Relaxed point defects in Ca4GeN4 (P21/c)

Each is one defect in a periodic cell, named by the atoms that it adds and removes. Nearby atoms may have rearranged, and its site needn't be the most stable one. Unless it was free, the lattice is the bulk crystal's, which may come from another functional.

One interstitial Al atom (AlCa32Ge8N32, charge +3), loosely relaxed in r2SCAN:
73
Lattice="9.232 -6.027 0.011 -9.232 -6.027 -0.011 4.9414 0 -9.947" pbc="T T T"
N 5.707 -7.45 -9.818
N 5.706 -1.447 -9.801
Ca 0.937 -7.525 -9.731
Ca 10.08 -7.466 -9.456
Ge 2.545 -5.079 -9.527
Ge 11.836 -5.057 -9.247
N 1.574 -3.576 -8.892
N -0.973 -6.24 -8.834
N 8.117 -6.072 -8.828
Ca 3.894 -2.526 -8.786
Ca 3.955 -8.393 -8.673
Ca 5.594 -5.433 -8.457
Ca -3.628 -5.516 -8.417
N 1.816 -9.55 -8.165
N 2.47 -6.42 -8.231
N 11.81 -6.529 -8.068
Ca 7.135 -7.995 -7.713
Ca 6.969 -2.137 -7.669
Ca 0.277 -4.842 -7.402
Ca 9.542 -5.09 -7.143
Ca 0.925 -7.658 -6.858
N 4.916 -3.591 -6.876
N 4.611 -9.736 -6.663
Ca 1.812 -2.535 -6.503
Al 2.745 -9.498 -6.367
Ca 3.466 -5.587 -6.287
N 5.731 -6.754 -6.218
N -0.773 -9.181 -6.06
N -3.384 -6.785 -6.081
Ca -5.603 -5.937 -6.111
N -0.791 -3.125 -6.106
Ge 4.804 -8.191 -5.49
Ge 4.877 -2.321 -5.472
N 2.89 -7.869 -5.359
Ca -2.688 -4.582 -5.393
Ca 6.59 -4.633 -5.414
N 1.805 -10.627 -5.191
N 1.672 -4.593 -5.213
N 3.206 -1.697 -4.787
Ge 0.12 -9.884 -4.483
Ca -1.698 -7.54 -4.485
Ca 7.592 -7.513 -4.543
Ge 0.055 -3.899 -4.487
N 5.668 -3.02 -3.864
N 5.548 -8.795 -3.85
Ca 1.423 -6.528 -3.793
N -0.928 -5.379 -3.842
N 8.389 -5.377 -3.845
Ca 1.434 -0.52 -3.758
Ca 3.095 -9.538 -3.362
Ca 3.15 -3.621 -3.413
N 0.138 -8.539 -3.159
N 0.028 -2.507 -3.175
Ca -4.656 -6.984 -2.771
Ca 4.689 -6.847 -2.543
Ca 7.144 -3.956 -2.281
Ca -2.131 -3.906 -2.32
N 2.52 -5.494 -1.912
N -6.817 -5.487 -1.847
Ca -0.678 -6.485 -1.572
Ca 8.625 -6.452 -1.489
Ca 1.037 -3.427 -1.253
Ca 1.04 -9.451 -1.165
N 3.406 -8.311 -1.176
N -3.193 -5.841 -1.216
N 3.403 -2.335 -1.186
N 5.999 -5.667 -0.929
Ge -6.796 -6.875 -0.522
Ge 2.407 -6.83 -0.547
Ca -5.097 -4.444 -0.508
Ca 4.04 -4.435 -0.369
N -0.739 -4.471 -0.236
N -0.747 -10.439 -0.068

One interstitial Al atom (AlCa32Ge8N32, charge +1), loosely relaxed in r2SCAN:
73
Lattice="9.232 -6.027 0.011 -9.232 -6.027 -0.011 4.9414 0 -9.947" pbc="T T T"
N 5.617 -1.338 -9.855
N 5.739 -7.413 -9.759
Ca 0.709 -7.56 -9.524
Ca 10.097 -7.559 -9.531
Ge 2.541 -5.195 -9.428
Ge 11.676 -5.117 -9.406
N -1.134 -6.072 -8.89
N 1.583 -3.675 -8.811
Ca 3.879 -2.531 -8.82
N 1.2 -9.869 -8.654
Ca 3.947 -8.403 -8.703
N 8.283 -6.08 -8.662
Ca -3.812 -5.378 -8.483
Ca 5.648 -5.372 -8.402
N 2.417 -6.577 -8.096
N 11.879 -6.493 -8.096
Al 8.501 -4.105 -8.121
Ca -2.377 -7.889 -7.773
Ca 7.103 -8.06 -7.657
Ca 0.312 -5.071 -7.288
N 4.906 -9.567 -6.869
Ca 9.972 -5.83 -6.841
N 4.724 -3.506 -6.803
Ca 1.751 -8.666 -6.542
Ca 2.023 -2.717 -6.522
N -0.701 -9.434 -6.282
Ca 3.479 -5.655 -6.18
Ca 3.652 -11.592 -6.075
N 5.797 -6.718 -6.137
N -0.666 -3.082 -6.072
N -3.402 -6.67 -6.05
Ge 4.831 -8.232 -5.503
Ca 6.538 -4.589 -5.458
Ge 4.839 -2.171 -5.474
Ca -2.596 -4.546 -5.448
N 1.771 -10.629 -5.093
N 1.734 -4.546 -5.099
N 3.172 -7.613 -4.839
N 3.183 -1.519 -4.83
Ca -1.599 -7.543 -4.638
Ge 0.103 -10.004 -4.492
Ca 7.563 -7.54 -4.518
Ge 0.095 -3.864 -4.439
N 5.633 -8.97 -3.881
N -0.899 -5.394 -3.857
N 8.32 -5.42 -3.852
N 5.693 -2.897 -3.887
Ca 1.437 -6.505 -3.764
Ca 1.471 -0.54 -3.637
Ca 3.103 -3.488 -3.458
Ca 3.082 -9.553 -3.409
N 0.063 -8.583 -3.229
N 0 -2.532 -3.072
Ca -4.546 -6.894 -2.768
Ca 4.596 -6.989 -2.713
Ca 7.162 -3.923 -2.351
Ca -2.107 -3.956 -2.299
N -6.851 -5.348 -1.852
N 2.451 -5.48 -1.844
Ca 8.471 -6.507 -1.557
Ca -0.678 -6.483 -1.549
N 3.328 -2.179 -1.375
Ca 1.021 -9.419 -1.183
N 3.396 -8.293 -1.085
N -3.179 -5.926 -1.101
N 6.038 -5.889 -1.115
Ca 1.099 -3.413 -1.102
Ca 4.18 -4.36 -0.748
Ge -6.88 -6.765 -0.586
Ge 2.438 -6.784 -0.473
Ca -5.106 -4.44 -0.458
N -0.916 -10.345 -0.154
N -0.747 -4.537 -0.153

One interstitial Al atom (AlCa32Ge8N32, charge +2, atomic moments summing to 0.3 μB), loosely relaxed in r2SCAN:
73
Lattice="9.232 -6.027 0.011 -9.232 -6.027 -0.011 4.9414 0 -9.947" pbc="T T T"
N 5.684 -7.403 -9.861
Ca 1.035 -7.58 -9.804
N 5.759 -1.48 -9.759
Ca 10.056 -7.492 -9.482
Ge 2.53 -5.07 -9.535
Ge 11.838 -5.088 -9.242
N 1.56 -3.593 -8.85
N -0.814 -6.5 -8.774
N 8.111 -6.067 -8.849
Ca 3.891 -2.514 -8.78
Ca 4.009 -8.431 -8.645
Ca 5.557 -5.457 -8.466
Ca -3.511 -5.456 -8.428
N 2.564 -6.459 -8.297
N 1.819 -9.57 -8.171
N 11.73 -6.555 -8.055
Ca 7.165 -8.033 -7.717
Ca 6.959 -2.167 -7.661
Ca 0.169 -4.807 -7.39
Ca 9.545 -5.112 -7.143
Ca 0.85 -7.66 -7
N 4.904 -3.582 -6.871
N 4.556 -9.73 -6.618
Ca 1.799 -2.538 -6.512
Al 2.683 -9.472 -6.343
Ca 3.43 -5.586 -6.315
N 5.718 -6.744 -6.216
N -0.775 -9.182 -6.052
N -3.381 -6.765 -6.09
Ca -5.612 -5.914 -6.149
N -0.755 -3.044 -6.043
Ge 4.782 -8.172 -5.485
Ge 4.878 -2.297 -5.474
N 2.862 -7.845 -5.362
Ca -2.702 -4.551 -5.404
Ca 6.582 -4.625 -5.417
N 1.798 -10.627 -5.165
N 1.664 -4.579 -5.203
N 3.21 -1.669 -4.796
Ge 0.117 -9.874 -4.481
Ca -1.698 -7.522 -4.495
Ca 7.572 -7.489 -4.512
Ge 0.061 -3.861 -4.46
N 5.535 -8.783 -3.852
N 5.681 -3.004 -3.872
Ca 1.406 -6.532 -3.817
N 8.401 -5.377 -3.843
N -0.941 -5.349 -3.846
Ca 1.441 -0.53 -3.747
Ca 3.182 -3.615 -3.423
Ca 3.114 -9.533 -3.347
N 0.114 -8.545 -3.138
N 0.011 -2.488 -3.122
Ca -4.67 -6.934 -2.79
Ca 4.692 -6.823 -2.567
Ca 7.163 -3.981 -2.291
Ca -2.154 -3.881 -2.309
N 2.532 -5.489 -1.943
N -6.836 -5.531 -1.771
Ca -0.693 -6.458 -1.577
Ca 8.707 -6.462 -1.469
Ca 1.046 -3.448 -1.253
N 3.439 -2.365 -1.267
N 3.41 -8.286 -1.236
N -3.228 -5.798 -1.229
Ca 1.059 -9.433 -1.117
N 5.993 -5.673 -0.928
Ge 2.399 -6.817 -0.57
Ge -6.723 -6.962 -0.474
Ca -5.164 -4.448 -0.429
Ca 4.042 -4.438 -0.372
N -0.761 -4.437 -0.247
N -0.749 -10.461 -0.058
